Relaxed point defects in ScFe3Si2 (Pmmn)

Each is one defect in a periodic cell, named by the atoms that it adds and removes. Nearby atoms may have rearranged, and its site needn't be the most stable one. Unless it was free, the lattice is the bulk crystal's, which may come from another functional.

One Sc vacancy (Fe54Sc17Si36, net moment 93.6 μB), relaxed in r2SCAN:
107
Lattice="9.828 0 0 0 11.3543 0 0 22.7087 13.0794" pbc="T T T"
Sc 2.458 8.522 0.47
Sc 5.733 8.5 0.463
Sc 9.008 8.522 0.47
Fe 2.453 5.077 0.794
Fe 5.733 5.079 0.791
Fe 9.013 5.077 0.794
Fe 2.471 11.956 0.826
Fe 5.733 11.967 0.813
Fe 8.995 11.956 0.826
Si 0.819 6.53 1.611
Si 4.096 6.521 1.592
Si 7.37 6.521 1.592
Si 0.819 10.513 1.609
Si 4.11 10.502 1.61
Si 7.356 10.502 1.61
Si 5.733 14.202 1.733
Si 2.472 14.194 1.756
Si 8.994 14.194 1.756
Fe 0.819 12.76 2.599
Fe 4.111 12.758 2.611
Fe 7.355 12.758 2.611
Fe 0.819 15.627 2.576
Fe 4.102 15.635 2.596
Fe 7.364 15.635 2.596
Fe 0.819 8.522 2.709
Fe 4.1 8.507 2.713
Fe 7.366 8.507 2.713
Sc 2.466 10.476 3.861
Sc 5.733 10.48 3.88
Sc 9 10.476 3.861
Sc 2.458 17.905 3.857
Sc 5.733 17.891 3.86
Sc 9.008 17.905 3.857
Fe 2.456 14.186 4.257
Fe 5.733 14.192 4.257
Fe 9.01 14.186 4.257
Si 0.819 12.372 4.93
Si 0.819 15.977 4.9
Si 4.095 15.981 4.941
Si 7.371 15.981 4.941
Si 0.819 19.877 4.95
Si 4.097 12.403 4.955
Si 7.369 12.403 4.955
Si 4.099 19.857 4.96
Si 7.367 19.857 4.96
Fe 0.819 14.174 6.421
Fe 0.819 17.952 6.386
Fe 4.044 14.196 6.516
Fe 7.422 14.196 6.516
Fe 4.055 17.949 6.482
Fe 7.411 17.949 6.482
Fe 0.819 21.772 6.466
Fe 4.104 21.776 6.457
Fe 7.362 21.776 6.457
Fe 2.452 12.278 6.638
Fe 5.733 12.295 6.642
Fe 9.014 12.278 6.638
Fe 2.437 16.104 6.605
Fe 5.733 16.106 6.625
Fe 9.029 16.104 6.605
Fe 2.456 19.85 6.608
Fe 9.01 19.85 6.608
Fe 5.733 19.85 6.605
Si 5.733 14.224 8.123
Si 5.733 18.051 8.143
Si 2.479 21.653 8.142
Si 8.987 21.653 8.142
Si 2.307 14.263 8.155
Si 9.159 14.263 8.155
Si 2.293 17.986 8.171
Si 9.173 17.986 8.171
Si 5.733 21.653 8.155
Fe 4.068 19.81 8.815
Fe 7.398 19.81 8.815
Fe 0.819 19.905 8.832
Sc 4.028 16.163 9.21
Sc 7.438 16.163 9.21
Sc 0.819 23.513 9.231
Sc 4.077 23.633 9.198
Sc 7.389 23.633 9.198
Fe 2.416 25.53 10.385
Fe 9.05 25.53 10.385
Fe 5.733 25.566 10.362
Fe 5.733 18.436 10.47
Fe 2.448 18.462 10.466
Fe 9.018 18.462 10.466
Fe 2.471 21.306 10.482
Fe 5.733 21.311 10.481
Fe 8.995 21.306 10.482
Si 0.819 19.9 11.342
Si 4.104 19.871 11.333
Si 7.362 19.871 11.333
Si 2.314 27.558 11.391
Si 9.152 27.558 11.391
Si 2.464 23.544 11.489
Si 9.002 23.544 11.489
Si 5.733 23.574 11.468
Si 5.733 27.56 11.451
Fe 4.046 28.975 12.241
Fe 7.42 28.975 12.241
Fe 0.819 22.109 12.28
Fe 4.113 22.106 12.268
Fe 7.353 22.106 12.268
Fe 0.819 29.043 12.293
Sc 4.079 25.59 12.585
Sc 7.387 25.59 12.585
Sc 0.819 25.508 12.656

One Fe vacancy (Fe53Sc18Si36, net moment 96.3 μB), relaxed in r2SCAN:
107
Lattice="9.828 0 0 0 11.3543 0 0 22.7087 13.0794" pbc="T T T"
Sc 5.709 8.516 0.278
Sc 2.441 8.516 0.453
Sc 8.976 8.516 0.452
Fe 2.442 5.091 0.81
Fe 5.709 5.054 0.783
Fe 8.976 5.091 0.81
Fe 2.442 11.94 0.81
Fe 8.976 11.94 0.81
Fe 5.709 11.978 0.783
Si 0.795 6.551 1.598
Si 4.105 6.555 1.583
Si 7.314 6.555 1.583
Si 0.795 10.481 1.598
Si 4.105 10.476 1.583
Si 7.314 10.476 1.583
Si 2.433 14.193 1.741
Si 5.709 14.193 1.746
Si 8.985 14.193 1.741
Fe 0.795 12.746 2.591
Fe 4.067 12.748 2.586
Fe 7.352 12.748 2.586
Fe 0.795 15.639 2.591
Fe 4.067 15.638 2.586
Fe 7.352 15.638 2.586
Fe 4.465 8.516 2.681
Fe 6.953 8.516 2.68
Sc 2.444 10.48 3.83
Sc 8.974 10.48 3.83
Sc 2.444 17.906 3.83
Sc 8.974 17.906 3.83
Sc 5.709 10.619 3.904
Sc 5.709 17.767 3.904
Fe 2.401 14.193 4.241
Fe 9.017 14.193 4.242
Fe 5.709 14.193 4.256
Si 0.795 8.516 4.845
Si 4.11 8.516 4.886
Si 7.309 8.516 4.886
Si 0.795 12.383 4.921
Si 4.03 12.429 4.935
Si 7.388 12.429 4.935
Si 0.795 16.002 4.921
Si 4.03 15.957 4.935
Si 7.388 15.957 4.935
Fe 0.795 17.971 6.4
Fe 4.068 17.955 6.412
Fe 7.35 17.955 6.412
Fe 0.795 21.769 6.4
Fe 4.068 21.785 6.412
Fe 7.35 21.785 6.412
Fe 0.795 14.193 6.468
Fe 4.058 14.193 6.495
Fe 7.36 14.193 6.495
Fe 2.437 19.87 6.516
Fe 8.98 19.87 6.516
Fe 2.415 12.279 6.618
Fe 5.709 12.295 6.602
Fe 9.003 12.279 6.618
Fe 2.415 16.107 6.618
Fe 5.709 16.09 6.602
Fe 9.003 16.107 6.618
Fe 5.709 19.87 6.58
Si 2.418 14.193 8.131
Si 5.709 14.193 8.127
Si 9 14.193 8.13
Si 2.429 18.091 8.096
Si 5.709 18.062 8.102
Si 8.989 18.09 8.096
Si 2.429 21.649 8.096
Si 8.989 21.649 8.096
Si 5.709 21.678 8.102
Fe 0.795 19.87 8.787
Fe 4.08 19.87 8.773
Fe 7.339 19.87 8.773
Sc 0.795 16.181 9.201
Sc 4.06 16.166 9.201
Sc 7.358 16.166 9.201
Sc 0.795 23.559 9.201
Sc 4.06 23.574 9.201
Sc 7.358 23.574 9.201
Fe 2.406 18.423 10.437
Fe 5.709 18.446 10.439
Fe 9.012 18.423 10.437
Fe 2.406 21.317 10.437
Fe 5.709 21.294 10.439
Fe 9.012 21.317 10.437
Fe 2.422 25.547 10.364
Fe 5.709 25.547 10.359
Fe 8.997 25.547 10.364
Si 0.795 19.87 11.314
Si 4.026 19.87 11.266
Si 7.392 19.87 11.266
Si 5.709 23.548 11.446
Si 5.709 27.546 11.446
Si 2.425 23.562 11.467
Si 8.993 23.562 11.467
Si 2.425 27.532 11.467
Si 8.993 27.532 11.467
Fe 4.063 22.095 12.238
Fe 7.355 22.095 12.238
Fe 4.063 28.999 12.238
Fe 7.355 28.999 12.238
Fe 0.795 22.092 12.259
Fe 0.795 29.002 12.259
Sc 0.795 25.547 12.624
Sc 4.073 25.547 12.597
Sc 7.345 25.547 12.597

One Si vacancy (Fe54Sc18Si35, net moment 95.1 μB), relaxed in r2SCAN:
107
Lattice="9.828 0 0 0 11.3543 0 0 22.7087 13.0794" pbc="T T T"
Sc 2.451 8.498 0.472
Sc 5.733 8.482 0.477
Sc 9.015 8.498 0.472
Fe 2.44 5.041 0.839
Fe 9.026 5.041 0.839
Fe 5.733 5.066 0.828
Fe 2.46 11.935 0.809
Fe 5.733 11.942 0.809
Fe 9.006 11.935 0.809
Si 4.07 6.503 1.627
Si 7.396 6.503 1.627
Si 0.819 10.487 1.605
Si 4.098 10.483 1.601
Si 7.368 10.483 1.601
Si 0.819 6.496 1.651
Si 5.733 14.183 1.749
Si 2.454 14.164 1.75
Si 9.012 14.164 1.75
Fe 0.819 12.737 2.596
Fe 4.104 12.736 2.594
Fe 7.362 12.736 2.594
Fe 4.083 15.608 2.606
Fe 7.383 15.608 2.606
Fe 0.819 8.502 2.725
Fe 4.081 8.497 2.716
Fe 7.385 8.497 2.716
Fe 0.819 15.575 2.711
Sc 2.459 10.474 3.863
Sc 5.733 10.472 3.859
Sc 9.007 10.474 3.863
Sc 2.442 17.875 3.92
Sc 5.733 17.873 3.874
Sc 9.024 17.875 3.92
Fe 2.471 14.133 4.252
Fe 8.995 14.133 4.252
Fe 5.733 14.203 4.257
Si 0.819 12.405 4.928
Si 4.104 12.401 4.937
Si 7.362 12.401 4.937
Si 4.057 15.961 4.928
Si 7.409 15.961 4.928
Si 0.819 19.868 4.963
Si 4.102 19.858 4.951
Si 7.364 19.858 4.951
Fe 0.819 14.29 6.359
Fe 4.097 17.946 6.449
Fe 7.369 17.946 6.449
Fe 4.103 21.791 6.443
Fe 7.363 21.791 6.443
Fe 4.076 14.201 6.49
Fe 7.39 14.201 6.49
Fe 0.819 18 6.491
Fe 0.819 21.784 6.455
Fe 2.453 12.288 6.616
Fe 5.733 12.295 6.632
Fe 9.013 12.288 6.616
Fe 2.391 16.133 6.586
Fe 5.733 16.097 6.605
Fe 9.075 16.133 6.586
Fe 2.475 19.877 6.593
Fe 5.733 19.866 6.601
Fe 8.991 19.877 6.593
Si 2.398 14.207 8.098
Si 5.733 14.208 8.123
Si 9.068 14.207 8.098
Si 2.463 18.085 8.144
Si 5.733 18.061 8.141
Si 9.003 18.085 8.144
Si 2.467 21.668 8.131
Si 5.733 21.674 8.14
Si 8.999 21.668 8.131
Fe 0.819 19.886 8.827
Fe 4.106 19.876 8.825
Fe 7.36 19.876 8.825
Sc 4.089 16.148 9.228
Sc 7.377 16.148 9.228
Sc 0.819 16.196 9.227
Sc 0.819 23.547 9.232
Sc 4.089 23.606 9.205
Sc 7.377 23.606 9.205
Fe 2.441 25.545 10.351
Fe 5.733 25.545 10.367
Fe 9.025 25.545 10.351
Fe 2.459 18.424 10.489
Fe 5.733 18.417 10.483
Fe 9.007 18.424 10.489
Fe 2.462 21.298 10.473
Fe 5.733 21.299 10.475
Fe 9.004 21.298 10.473
Si 0.819 19.86 11.331
Si 4.098 19.857 11.332
Si 7.368 19.857 11.332
Si 2.463 23.552 11.471
Si 5.733 23.553 11.469
Si 9.003 23.552 11.471
Si 2.452 27.524 11.491
Si 5.733 27.526 11.487
Si 9.014 27.524 11.491
Fe 0.819 22.097 12.261
Fe 4.098 22.095 12.262
Fe 7.368 22.095 12.262
Fe 0.819 28.975 12.287
Fe 4.091 28.975 12.281
Fe 7.375 28.975 12.281
Sc 0.819 25.524 12.61
Sc 4.092 25.538 12.617
Sc 7.374 25.538 12.617
